Relaxed structures: P31c Si3N4(10-10) on Pnma CaSnO3(001)

1 cell of Si3N4(10-10) on 1 of CaSnO3(001), with [0001] along [100]; the film is strained by +1.8% and +1.2% in the plane and −0.9% along its normal. The learned potential PET-MAD placed the film on the substrate, for up to three pairs of terminations. DFT then relaxed up to 6 Å on each side of the interface, with the rest of the substrate held and the rest of the film rigid, and the same atoms of each slab alone.

The interface (14 Ca, 48 N, 42 O, 36 Si and 14 Sn atoms), relaxed in r2SCAN+rVV10:
154
Lattice="5.6828 0 0 0 7.8854 0 0 0 53.76" pbc="T T F"
O 1.856 0.077 7.445
O 1.857 3.865 7.446
O 5.346 5.914 7.66
Ca 2.968 5.916 7.926
Ca 2.935 1.973 8.195
Sn 0.146 4.022 8.39
Sn 0.145 7.806 8.388
O 5.314 1.972 8.456
O 3.999 4.301 9.373
O 4.001 7.527 9.373
O 1.009 4.285 10.185
O 1.01 7.541 10.184
O 2.567 1.97 10.467
Sn 2.828 3.944 11.059
Ca 5.336 5.914 11.073
Sn 2.829 7.883 11.059
Ca 0.265 1.972 11.154
O 3.052 5.915 11.633
O 4.504 0.44 12.185
O 4.503 3.503 12.186
O 1.7 0.425 12.753
O 1.7 3.517 12.753
O 0.218 5.914 13.27
Sn 0 0 13.84
Ca 3.147 1.971 13.763
Sn 0 3.943 13.84
Ca 2.535 5.914 13.917
O 5.465 1.971 14.41
O 3.982 4.368 14.927
O 3.982 7.46 14.927
O 1.141 4.368 15.508
O 1.141 7.46 15.508
O 2.624 1.971 16.025
Ca 5.377 5.914 16.518
Sn 2.841 0 16.595
Sn 2.841 3.943 16.595
Ca 0.306 1.971 16.672
O 3.059 5.914 17.165
O 4.542 0.425 17.682
O 4.542 3.517 17.682
O 1.7 0.425 18.263
O 1.7 3.517 18.263
O 0.218 5.914 18.78
Ca 3.147 1.971 19.273
Sn 0 0 19.35
Sn 0 3.943 19.35
Ca 2.535 5.914 19.427
O 5.465 1.971 19.92
O 3.982 4.368 20.437
O 3.982 7.46 20.437
O 1.134 4.396 20.986
O 1.159 7.474 21.003
O 2.659 1.961 21.555
Ca 5.379 5.962 21.978
Sn 2.805 3.944 22.059
Sn 2.849 7.862 22.129
Ca 0.312 1.914 22.21
O 3.069 5.893 22.637
O 4.56 0.421 23.264
O 4.48 3.497 23.272
O 1.624 0.429 23.731
O 1.632 3.516 23.687
O 0.135 5.909 24.178
Ca 3.216 1.94 24.494
Sn 5.61 4.036 24.85
Ca 2.644 5.657 24.883
Sn 0.067 7.773 25.032
O 5.612 1.96 25.738
O 3.917 7.38 25.87
O 4.018 4.355 26.232
N 1.174 4.164 26.422
N 2.495 1.68 26.507
N 1.347 6.978 26.521
Si 2.756 0.094 26.898
Si 1.132 2.499 26.893
Si 1.109 5.523 27.462
Si 3.955 4.491 27.9
N 2.565 5.42 28.398
N 5.358 5.42 28.402
N 3.089 0.195 28.569
N 1.095 2.366 28.615
N 4.005 2.995 28.833
Si 2.713 1.814 29.106
Si 2.749 6.711 29.559
Si 5.516 2.786 29.714
Si 5.566 5.757 30.1
N 1.181 6.916 30.346
N 0.162 4.16 30.729
N 4.033 6.384 30.668
N 2.491 1.455 30.822
N 5.329 1.49 30.864
Si 1.056 0.545 31.237
Si 3.886 1.552 31.837
Si 5.537 3.937 32.423
Si 3.899 6.451 32.385
N 3.995 3.11 32.643
N 1.052 0.209 32.946
N 3.896 0.209 32.947
N 5.339 5.609 32.928
N 2.496 5.605 32.959
N 1.155 3.11 33.249
Si 2.696 3.938 33.472
Si 1.06 6.45 33.505
Si 1.061 1.55 34.054
Si 3.896 0.534 34.646
N 2.508 1.499 35.032
N 5.341 1.431 35.051
N 3.014 4.166 35.159
N 1.171 6.39 35.241
N 4 6.924 35.547
Si 2.713 5.759 35.798
Si 2.716 2.793 36.184
Si 5.556 6.736 36.354
Si 5.556 1.815 36.737
N 1.159 2.982 36.989
N 4.014 2.446 37.295
N 0.171 0.223 37.381
N 2.498 5.375 37.484
N 5.346 5.439 37.503
Si 1.052 4.477 37.89
Si 3.901 5.492 38.483
Si 3.899 2.508 39.03
Si 5.537 7.88 39.068
N 3.995 7.053 39.288
N 2.496 1.663 39.604
N 5.339 1.666 39.573
N 1.052 4.152 39.591
N 3.896 4.152 39.592
N 1.155 7.052 39.894
Si 2.696 7.881 40.117
Si 1.06 2.507 40.15
Si 1.061 5.493 40.699
Si 3.911 4.478 41.278
N 2.523 5.44 41.664
N 5.36 5.356 41.708
N 3.01 0.236 41.804
N 1.157 2.454 41.895
N 4.009 2.987 42.174
Si 2.725 1.851 42.424
Si 2.776 6.719 42.809
Si 5.524 2.779 43.038
Si 5.562 5.703 43.396
N 1.195 6.871 43.638
N 4.037 6.36 43.91
Si 1.031 0.58 44.137
N 5.266 1.38 44.089
N 2.438 1.494 44.086
N 0.129 4.134 44.081
Si 3.783 1.492 45.281
Si 5.002 4.12 45.64
Si 4.122 6.656 45.659
N 3.971 2.953 46.002
N 3.505 0.147 46.196
N 5.151 5.601 46.329

The strained slab of P31c Si3N4(10-10) alone (48 N and 36 Si atoms), relaxed in r2SCAN+rVV10:
84
Lattice="5.6828 0 0 0 7.8854 0 0 0 33.6" pbc="T T F"
N 2.291 1.655 6.727
N 0.661 4.1 6.875
N 1.139 6.894 7.059
Si 2.152 0.183 7.43
Si 1.281 2.722 7.402
Si 0.943 5.442 7.797
Si 3.879 4.518 8.896
N 2.973 0.195 8.978
N 2.434 5.326 8.969
N 5.279 5.44 8.982
N 1.21 2.425 9.155
N 4.048 2.926 9.421
Si 2.734 1.762 9.668
Si 2.695 6.721 10.02
Si 5.625 2.788 10.252
Si 5.566 5.795 10.645
N 1.176 6.929 10.888
N 4.001 6.409 11.177
N 0.167 4.182 11.269
N 2.535 1.415 11.363
N 5.38 1.505 11.406
Si 1.084 0.538 11.781
Si 3.924 1.554 12.372
Si 3.903 6.455 12.917
Si 5.54 3.942 12.955
N 3.998 3.115 13.175
N 1.056 0.214 13.478
N 3.899 0.213 13.479
N 2.5 5.61 13.491
N 5.342 5.614 13.46
N 1.158 3.114 13.781
Si 2.699 3.943 14.004
Si 1.064 6.455 14.037
Si 1.065 1.555 14.586
Si 3.9 0.539 15.178
N 5.344 1.436 15.583
N 2.511 1.504 15.563
N 3.018 4.17 15.691
N 1.175 6.395 15.773
N 4.003 6.929 16.078
Si 2.716 5.763 16.33
Si 2.72 2.797 16.716
Si 5.559 6.741 16.885
Si 5.56 1.82 17.269
N 1.163 2.987 17.521
N 4.018 2.451 17.827
N 0.174 0.228 17.913
N 2.501 5.38 18.016
N 5.35 5.444 18.035
Si 1.056 4.481 18.422
Si 3.905 5.497 19.015
Si 3.903 2.513 19.562
Si 5.54 7.885 19.6
N 3.998 7.057 19.82
N 2.5 1.667 20.136
N 5.342 1.671 20.105
N 1.056 4.157 20.122
N 3.899 4.156 20.123
N 1.158 7.057 20.426
Si 2.699 0 20.648
Si 1.064 2.512 20.682
Si 1.065 5.497 21.23
Si 3.914 4.482 21.81
N 2.526 5.445 22.196
N 5.364 5.361 22.24
N 3.014 0.241 22.335
N 1.16 2.459 22.427
N 4.012 2.991 22.706
Si 2.728 1.856 22.955
Si 2.779 6.724 23.341
Si 5.527 2.784 23.569
Si 5.565 5.707 23.928
N 1.198 6.875 24.17
N 4.041 6.365 24.442
N 5.27 1.385 24.621
N 2.441 1.498 24.618
N 0.133 4.138 24.613
Si 1.035 0.584 24.669
Si 3.787 1.497 25.812
Si 5.005 4.124 26.172
Si 4.125 6.661 26.191
N 3.975 2.958 26.533
N 3.508 0.152 26.728
N 5.155 5.605 26.86

The interface (14 Ca, 48 N, 42 O, 36 Si and 14 Sn atoms), relaxed in r2SCAN+rVV10:
154
Lattice="5.6828 0 0 0 7.8854 0 0 0 51.84" pbc="T T F"
O 1.856 0.077 6.801
O 1.857 3.865 6.802
O 5.346 5.914 7.016
Ca 2.968 5.916 7.282
Ca 2.935 1.973 7.551
Sn 0.146 4.022 7.746
Sn 0.145 7.806 7.744
O 5.314 1.972 7.812
O 3.999 4.301 8.729
O 4.001 7.527 8.729
O 1.009 4.285 9.541
O 1.01 7.541 9.54
O 2.567 1.97 9.823
Sn 2.828 3.944 10.415
Ca 5.336 5.914 10.428
Sn 2.829 7.883 10.415
Ca 0.265 1.972 10.51
O 3.052 5.915 10.989
O 4.504 0.44 11.541
O 4.503 3.503 11.542
O 1.7 0.425 12.109
O 1.7 3.517 12.109
O 0.218 5.914 12.626
Ca 3.147 1.971 13.119
Sn 0 0 13.196
Sn 0 3.943 13.196
Ca 2.535 5.914 13.273
O 5.465 1.971 13.766
O 3.982 4.368 14.283
O 3.982 7.46 14.283
O 1.141 4.368 14.864
O 1.141 7.46 14.864
O 2.624 1.971 15.381
Ca 5.377 5.914 15.874
Sn 2.841 0 15.951
Ca 0.306 1.971 16.029
Sn 2.841 3.943 15.951
O 3.059 5.914 16.521
O 4.542 0.425 17.038
O 4.542 3.517 17.038
O 1.7 0.425 17.619
O 1.7 3.517 17.619
O 0.218 5.914 18.136
Ca 3.147 1.971 18.629
Sn 0 0 18.706
Sn 0 3.943 18.706
Ca 2.535 5.914 18.784
O 5.465 1.971 19.276
O 3.982 4.368 19.793
O 3.982 7.46 19.793
O 1.181 7.439 20.336
O 1.131 4.309 20.427
O 2.594 2.007 20.913
Ca 5.356 5.915 21.344
Sn 2.832 0.057 21.432
Sn 2.871 3.925 21.501
Ca 0.266 2.168 21.559
O 3.009 5.946 21.87
O 4.69 0.337 22.216
O 4.618 3.815 22.562
O 1.762 0.469 23.221
O 1.779 3.596 23.36
O 0.308 5.965 23.691
Ca 2.479 5.775 23.939
Sn 5.6 0.07 23.955
Sn 5.658 3.972 24.411
O 5.276 1.99 24.468
O 3.813 7.425 24.765
Ca 2.914 1.82 24.94
O 4.074 4.879 25.363
Si 4.123 6.395 26.023
N 0.858 4.237 26.498
N 5.667 6.968 26.553
N 4.136 1.343 26.937
N 2.718 6.473 26.948
Si 1.144 5.792 27.081
N 1.313 1.616 27.182
Si 5.57 0.657 27.429
Si 1.065 3.223 27.932
Si 2.88 1.506 27.996
N 2.686 3.122 28.67
Si 2.829 6.52 28.678
N 1.276 5.743 28.837
N 5.603 0.218 29.125
N 4.204 5.614 29.122
N 2.823 0.246 29.188
N 5.489 3.038 29.201
Si 3.975 3.918 29.54
Si 5.629 6.47 29.659
Si 5.626 1.569 30.184
Si 2.807 0.588 30.84
N 1.353 1.476 31.203
N 4.211 1.518 31.21
N 3.727 4.172 31.267
N 5.558 6.384 31.386
N 2.711 6.941 31.693
Si 3.998 5.776 31.945
Si 3.995 2.81 32.331
Si 1.155 6.754 32.5
Si 1.155 1.833 32.884
N 5.552 3 33.136
N 2.696 2.464 33.442
N 0.857 0.24 33.528
N 4.213 5.392 33.631
N 1.365 5.457 33.65
Si 5.658 4.494 34.037
Si 2.809 5.51 34.63
Si 1.174 0.012 35.215
Si 2.812 2.526 35.177
N 2.716 7.07 35.435
N 1.372 1.684 35.719
N 2.815 4.169 35.738
N 5.659 4.169 35.737
N 4.215 1.68 35.75
N 5.556 7.07 36.041
Si 4.015 0.013 36.263
Si 5.65 2.525 36.297
Si 5.649 5.51 36.845
Si 2.815 4.495 37.438
N 1.37 5.391 37.843
N 4.203 5.459 37.823
N 3.696 0.241 37.95
N 5.54 2.465 38.033
N 2.711 2.999 38.338
Si 3.998 1.834 38.59
Si 3.995 6.753 38.975
Si 1.155 2.811 39.145
Si 1.155 5.775 39.529
N 5.552 6.942 39.78
N 2.696 6.406 40.087
N 1.37 1.508 40.242
N 0.857 4.183 40.172
N 4.207 1.476 40.267
Si 5.655 0.583 40.639
Si 2.785 1.581 41.252
Si 2.769 6.488 41.803
Si 1.147 3.934 41.908
N 2.653 3.039 42.202
N 2.758 0.243 42.32
N 5.68 0.264 42.311
N 1.328 5.643 42.325
N 4.094 5.803 42.63
N 5.581 3.139 42.82
Si 5.617 6.513 42.776
Si 5.673 1.552 43.484
Si 3.875 3.286 43.507
Si 2.87 0.663 43.986
N 4.146 1.675 44.229
Si 3.853 5.742 44.438
N 1.249 1.067 44.587
N 5.491 6.465 44.603
N 3.448 4.232 44.792
N 2.781 7.024 44.91
Si 1.133 7.321 45.035

The strained slab of P31c Si3N4(10-10) alone (48 N and 36 Si atoms), relaxed in r2SCAN+rVV10:
84
Lattice="5.6828 0 0 0 7.8854 0 0 0 32" pbc="T T F"
Si 3.996 7.288 6.671
N 5.641 6.995 6.812
N 0.635 4.21 6.926
N 4.109 1.034 7.136
N 2.674 6.437 7.118
Si 1.041 5.722 7.292
N 1.322 1.65 7.496
Si 0.044 0.632 7.737
Si 2.854 1.528 8.236
Si 1.056 3.262 8.212
N 2.761 3.119 8.896
Si 2.808 6.5 8.941
N 1.276 5.792 9.093
N 2.854 0.25 9.422
N 5.611 0.223 9.41
N 4.194 5.625 9.401
N 5.509 3.014 9.506
Si 4.012 3.917 9.803
Si 5.63 6.469 9.929
Si 5.636 1.565 10.476
Si 2.823 0.573 11.094
N 1.373 1.461 11.469
N 4.221 1.494 11.492
N 3.737 4.162 11.529
N 5.566 6.375 11.653
N 2.72 6.931 11.957
Si 4.007 5.766 12.209
Si 4.003 2.8 12.594
Si 1.163 6.744 12.764
Si 1.163 1.823 13.148
N 5.56 2.99 13.399
N 2.705 2.454 13.706
N 0.866 0.23 13.791
N 1.373 5.447 13.914
N 4.222 5.382 13.895
Si 5.667 4.484 14.301
Si 2.818 5.5 14.893
Si 2.82 2.516 15.441
Si 1.182 0.002 15.479
N 2.725 7.06 15.698
N 1.381 1.674 15.983
N 4.223 1.67 16.014
N 2.823 4.159 16.002
N 5.667 4.159 16.001
N 5.564 7.06 16.304
Si 4.023 0.003 16.527
Si 5.659 2.515 16.561
Si 5.658 5.5 17.109
Si 2.823 4.485 17.701
N 1.378 5.381 18.107
N 4.211 5.449 18.087
N 3.705 0.231 18.214
N 5.548 2.455 18.297
N 2.72 2.989 18.602
Si 4.007 1.824 18.854
Si 4.003 6.743 19.239
Si 1.163 2.801 19.409
Si 1.163 5.766 19.793
N 5.56 6.932 20.044
N 0.866 4.173 20.436
N 2.705 6.396 20.35
N 1.378 1.498 20.506
N 4.216 1.466 20.531
Si 5.663 0.573 20.902
Si 2.793 1.571 21.515
Si 2.777 6.478 22.067
Si 1.156 3.924 22.172
N 2.662 3.029 22.466
N 2.767 0.233 22.584
N 0.005 0.254 22.575
N 1.336 5.633 22.589
N 4.103 5.793 22.894
Si 5.625 6.503 23.039
N 5.59 3.13 23.083
Si 5.681 1.542 23.748
Si 3.883 3.276 23.771
Si 2.879 0.653 24.249
N 4.154 1.665 24.493
Si 3.862 5.732 24.702
N 1.257 1.057 24.851
N 5.499 6.455 24.867
N 3.457 4.223 25.056
N 2.79 7.014 25.174
Si 1.142 7.311 25.299
